Relaxed surfaces of NaB12 (Fm-3m)

Miller indices refer to the conventional cell with roughly a = 7.5 Å. A slab's termination, or an adsorbate's site, needn't be the most stable one. Unless it was free, the lattice is the bulk crystal's, which may come from another functional.

A (111) slab (72 B and 6 Na atoms), relaxed in r2SCAN with the first 32 atoms held:
78
Lattice="5.279 0 0 0 9.1436 0 0 0 27.751" pbc="T T F"
B 0.889 2.535 11.72
B 4.39 2.535 11.72
B 0 4.074 11.72
B 1.751 7.107 11.72
B 3.528 7.107 11.72
B 2.64 8.646 11.72
Na 0 0 12.424
Na 2.64 4.572 12.424
B 2.64 0.498 13.128
B 1.751 2.037 13.128
B 3.528 2.037 13.128
B 0 5.07 13.128
B 0.889 6.609 13.128
B 4.39 6.609 13.128
B 0.862 1.524 14.58
B 4.417 1.524 14.58
B 1.751 3.063 14.58
B 3.528 3.063 14.58
B 0.889 4.557 14.58
B 4.39 4.557 14.58
B 1.777 6.096 14.58
B 3.502 6.096 14.58
B 0.889 7.635 14.58
B 4.39 7.635 14.58
B 1.751 9.128 14.58
B 3.528 9.128 14.58
B 1.751 1.011 16.031
B 3.528 1.011 16.031
B 2.64 2.55 16.031
B 0.889 5.583 16.031
B 4.39 5.583 16.031
B 0 7.122 16.031
Na 4.064 5.27 7.405
Na 2.981 1.405 7.593
B 0.791 0.391 8.438
B 4.835 8.458 8.65
B 1.403 5.195 8.689
B 3.525 7.594 8.745
B 0.508 2.021 8.855
B 4.382 3.053 8.874
B 0.678 3.772 8.88
B 2.098 6.651 8.868
B 1.987 8.428 8.873
B 4.328 1.581 9.986
B 4.466 4.509 9.992
B 3.586 6.096 9.958
B 3.444 9.11 9.982
B 1.702 2.886 10.118
B 0.977 7.491 10.086
B 3.409 3.015 10.246
B 4.491 7.562 10.223
B 0.799 1.41 10.432
B 0.946 4.503 10.4
B 1.857 5.99 10.419
B 1.697 9.089 10.412
Na 2.593 7.606 16.608
Na 0.021 3.042 16.661
B 0.761 0.479 17.306
B 3.472 5.021 17.304
B 4.33 0.583 17.489
B 2.811 3.427 17.536
B 1.736 5.248 17.522
B 0.02 8.044 17.496
B 4.053 4.174 18.736
B 2.978 5.949 18.684
B 1.473 8.941 18.698
B 3.173 8.917 18.734
B 0.596 1.401 18.774
B 4.008 7.364 18.767
B 1.495 2.865 18.931
B 0.536 4.425 18.938
B 3.179 2.785 19.201
B 1.331 5.903 19.174
B 4.096 1.136 19.3
B 0.382 7.509 19.275
B 2.199 4.324 19.479
B 0.376 0.202 19.898
B 4.273 8.535 19.921

A (111) slab (36 B and 3 Na atoms), relaxed in r2SCAN with the first 13 atoms held:
39
Lattice="5.279 0 0 -2.6395 4.5718 0 0 0 26.2999" pbc="T T F"
B -0.862 1.524 11.72
B 0.862 1.524 11.72
B -1.751 3.063 11.72
B 1.751 3.063 11.72
B -0.889 4.557 11.72
B 0.889 4.557 11.72
B 1.751 1.011 13.171
B 3.528 1.011 13.171
B 2.64 2.55 13.171
Na 0 3.048 13.875
B 0.889 0.513 14.58
B 4.39 0.513 14.58
B 2.64 3.546 14.58
B 1.73 0.016 7.454
B 3.549 0.016 7.454
B 0.879 1.49 7.454
B 4.4 1.49 7.454
B 1.788 3.066 7.454
B 3.491 3.066 7.454
B -0.87 2.546 8.895
B 0.87 2.546 8.895
B 0 4.052 8.895
Na 0 0 9.639
B 2.64 0.516 10.279
B 1.767 2.028 10.279
B 3.512 2.028 10.279
B -0.895 1.553 16.017
B 0.895 1.553 16.017
B -1.742 3.02 16.017
B 1.742 3.02 16.017
B -0.847 4.571 16.017
B 0.847 4.571 16.017
B 0 0.99 17.462
B -1.782 4.077 17.462
B 1.782 4.077 17.462
Na 2.64 1.524 18.55
B 0 2.133 18.627
B -0.792 3.505 18.627
B 0.792 3.505 18.627

A (110) slab (96 B and 8 Na atoms), relaxed in r2SCAN with the first 46 atoms held:
104
Lattice="5.279 0 0 0 14.9314 0 0 0 25.3781" pbc="T T F"
B 1.751 1.257 10.938
B 3.528 1.257 10.938
B 0 3.733 10.912
B 1.751 6.209 10.938
B 3.528 6.209 10.938
B 1.751 8.722 10.938
B 3.528 8.722 10.938
B 0 11.199 10.912
B 1.751 13.675 10.938
B 3.528 13.675 10.938
B 2.64 0 11.827
B 0.889 2.476 11.8
B 4.39 2.476 11.8
B 0.889 4.99 11.8
B 4.39 4.99 11.8
B 2.64 7.466 11.827
B 0.889 9.942 11.8
B 4.39 9.942 11.8
B 0.889 12.455 11.8
B 4.39 12.455 11.8
Na 0 0 12.689
B 1.777 3.733 12.689
B 3.502 3.733 12.689
Na 0 7.466 12.689
B 1.777 11.199 12.689
B 3.502 11.199 12.689
B 2.64 0 13.551
B 0.889 2.476 13.578
B 4.39 2.476 13.578
B 0.889 4.99 13.578
B 4.39 4.99 13.578
B 2.64 7.466 13.551
B 0.889 9.942 13.578
B 4.39 9.942 13.578
B 0.889 12.455 13.578
B 4.39 12.455 13.578
B 1.751 1.257 14.44
B 3.528 1.257 14.44
B 1.751 6.209 14.44
B 3.528 6.209 14.44
B 1.751 8.722 14.44
B 3.528 8.722 14.44
B 1.751 13.675 14.44
B 3.528 13.675 14.44
B 0 3.733 14.466
B 0 11.199 14.466
Na 0.055 0 7.257
B 0.18 3.76 7.515
B 0.18 11.171 7.515
B 0.774 2.448 8.32
B 0.725 5.102 8.321
B 0.725 9.83 8.321
B 0.774 12.483 8.32
B 4.326 2.856 8.45
B 4.307 4.615 8.448
B 4.307 10.316 8.448
B 4.326 12.075 8.45
B 2.944 0 8.715
B 2.993 7.466 8.68
B 1.693 6.288 9.035
B 1.693 8.644 9.035
B 1.713 1.257 9.068
B 3.505 1.501 9.141
B 3.505 13.431 9.141
B 1.713 13.675 9.068
B 3.501 5.972 9.165
B 3.501 8.959 9.165
B 0.24 3.739 9.338
B 0.24 11.192 9.338
B 4.365 0 9.831
B 4.365 7.466 9.815
B 0.831 0 9.952
B 0.813 7.466 9.986
Na 2.602 3.744 10.159
Na 2.602 11.187 10.159
Na 2.677 3.722 15.219
Na 2.677 11.21 15.219
B 4.466 0 15.392
B 4.448 7.466 15.426
B 0.914 7.466 15.547
B 0.914 0 15.563
B 5.039 3.726 16.04
B 5.039 11.205 16.04
B 1.778 1.493 16.213
B 1.774 5.965 16.237
B 1.774 8.966 16.237
B 1.778 13.438 16.213
B 3.586 1.178 16.343
B 3.566 6.209 16.31
B 3.566 8.723 16.31
B 3.586 13.753 16.343
B 2.286 0 16.698
B 2.335 7.466 16.663
B 0.972 2.85 16.93
B 0.953 4.61 16.928
B 0.953 10.322 16.928
B 0.972 12.081 16.93
B 4.555 2.364 17.057
B 4.505 5.018 17.058
B 4.505 9.914 17.058
B 4.555 12.568 17.057
B 5.099 3.706 17.863
B 5.099 11.226 17.863
Na 5.224 7.466 18.122

A (311) slab (60 B and 5 Na atoms), relaxed in r2SCAN with the first 25 atoms held:
65
Lattice="5.279 0 0 -2.6395 8.7543 0 0 0 26.075" pbc="T T F"
B 2.64 0.78 11.154
B 1.751 3.727 11.154
B 3.528 3.727 11.154
B -0.889 6.635 11.177
B 0.889 6.635 11.177
B 0.862 2.388 11.912
B 4.417 2.388 11.912
B -1.751 6.895 12.647
B 1.751 6.895 12.647
B 1.751 1.048 12.67
B 3.528 1.048 12.67
B 2.64 3.995 12.67
Na 0 4.775 13.037
B 1.751 2.655 13.428
B 3.528 2.655 13.428
B 2.64 5.555 13.405
B -1.751 8.502 13.405
B 1.751 8.502 13.405
B -0.862 7.163 14.163
B 0.862 7.163 14.163
B 0 0.016 14.921
B 0.889 2.915 14.898
B 4.39 2.915 14.898
B -1.751 5.823 14.921
B 1.751 5.823 14.921
B -0.088 1.564 7.661
B 4.31 0.176 8.259
B 0.745 0.315 8.345
B -0.139 3.055 8.313
Na 2.612 3.855 8.282
B -0.594 6.328 8.373
B 0.957 5.821 8.635
B 0.731 7.565 8.686
B -0.18 4.659 8.808
B 0.947 1.913 8.928
B -0.965 7.823 8.902
B 4.15 1.712 8.952
B -1.77 6.453 9.676
B 1.853 6.508 9.779
B 0.939 5.021 10.295
B 1.737 2.108 10.412
B 3.463 2.131 10.413
B -0.93 5.054 10.446
B 0.012 7.979 10.407
Na -0.007 0.025 10.885
Na 2.646 0.771 15.19
B 0.93 4.496 15.629
B -0.012 1.571 15.668
B -1.737 7.442 15.663
B 1.816 7.419 15.662
B -0.939 4.529 15.78
B 3.426 3.042 16.296
B 1.77 3.097 16.399
B -0.947 7.637 17.147
B 1.129 7.838 17.123
B 0.965 1.728 17.173
B 0.18 4.891 17.267
B 4.548 1.985 17.389
B -0.957 3.729 17.44
B 1.895 0.48 17.73
B 0.594 3.222 17.702
B 3.608 0.62 17.816
Na 2.667 5.695 17.793
B 0.139 6.496 17.762
B 0.088 7.986 18.414

A (210) slab (84 B and 7 Na atoms), relaxed in r2SCAN with the first 31 atoms held:
91
Lattice="7.4657 0 0 -3.7328 8.3469 0 0 0 25.9769" pbc="T T F"
B 2.476 2.793 11.327
B 4.99 2.793 11.327
B -1.257 5.57 11.311
B 1.257 5.57 11.311
B 0 8.33 11.327
B 2.476 1.107 11.889
B 4.99 1.107 11.889
B -1.257 3.884 11.873
B 1.257 3.884 11.873
B 0 6.694 11.873
Na 3.733 5.008 12.435
B 3.733 7.785 12.418
B 3.733 2.231 12.451
B 1.257 0.562 12.98
B 6.209 0.562 12.98
B 0 3.322 12.997
B -1.257 6.132 12.997
B 1.257 6.132 12.997
B 0 1.686 13.542
B -2.476 7.223 13.542
B 2.476 7.223 13.542
B -1.257 4.446 13.559
B 1.257 4.446 13.559
Na 3.733 0 14.104
B 3.733 2.777 14.088
B 0 5.57 14.121
B 2.476 3.901 14.65
B 4.99 3.901 14.65
B 1.257 1.124 14.666
B 6.209 1.124 14.666
B 3.733 6.661 14.666
Na 3.733 2.294 6.95
Na 0 5.485 7.294
B 3.733 6.608 7.793
B 0 1.503 7.928
B 1.189 2.609 8.188
B 6.276 2.609 8.188
B 3.733 8.201 8.229
B 1.91 3.929 8.447
B 5.555 3.929 8.447
B 0 7.826 8.366
B -2.045 7.072 8.48
B 2.045 7.072 8.48
B 2.744 5.401 8.605
B 4.721 5.401 8.605
B 0 3.661 9.139
B 3.733 0.922 9.204
B 2.786 2.435 9.474
B 4.68 2.435 9.474
B -2.712 8.041 9.786
B 2.712 8.041 9.786
B 3.733 5.272 10.072
B -2.302 6.293 10.133
B 2.302 6.293 10.133
B 2.283 0.838 10.257
B 5.182 0.838 10.257
B 3.733 3.58 10.431
B 0 4.439 10.7
B 3.733 7.078 10.849
Na 0 1.748 10.905
B 3.733 5.04 15.033
B 2.492 2.192 15.166
B 4.974 2.192 15.166
B -2.406 7.787 15.202
B 2.406 7.787 15.202
Na 0 3.329 15.549
B 0 0.422 15.737
B 0 5.904 15.826
B -1.134 7.394 16.338
B 1.134 7.394 16.338
B 2.739 4.676 16.367
B 4.726 4.676 16.367
B 3.733 1.917 16.604
B 2.258 2.969 16.711
B 5.208 2.969 16.711
B -1.486 5.763 16.747
B 1.486 5.763 16.747
B 3.733 0.234 17.027
B 3.733 3.523 17.194
B 0 0.987 17.329
B 0 5.279 17.621
B -0.917 2.419 17.799
B 0.917 2.419 17.799
Na 3.733 6.803 17.788
B 0 3.756 18.132
B -0.979 6.609 18.115
B 0.979 6.609 18.115
B 1.34 0.945 18.323
B 6.126 0.945 18.323
B -1.337 8.112 18.276
B 1.337 8.112 18.276
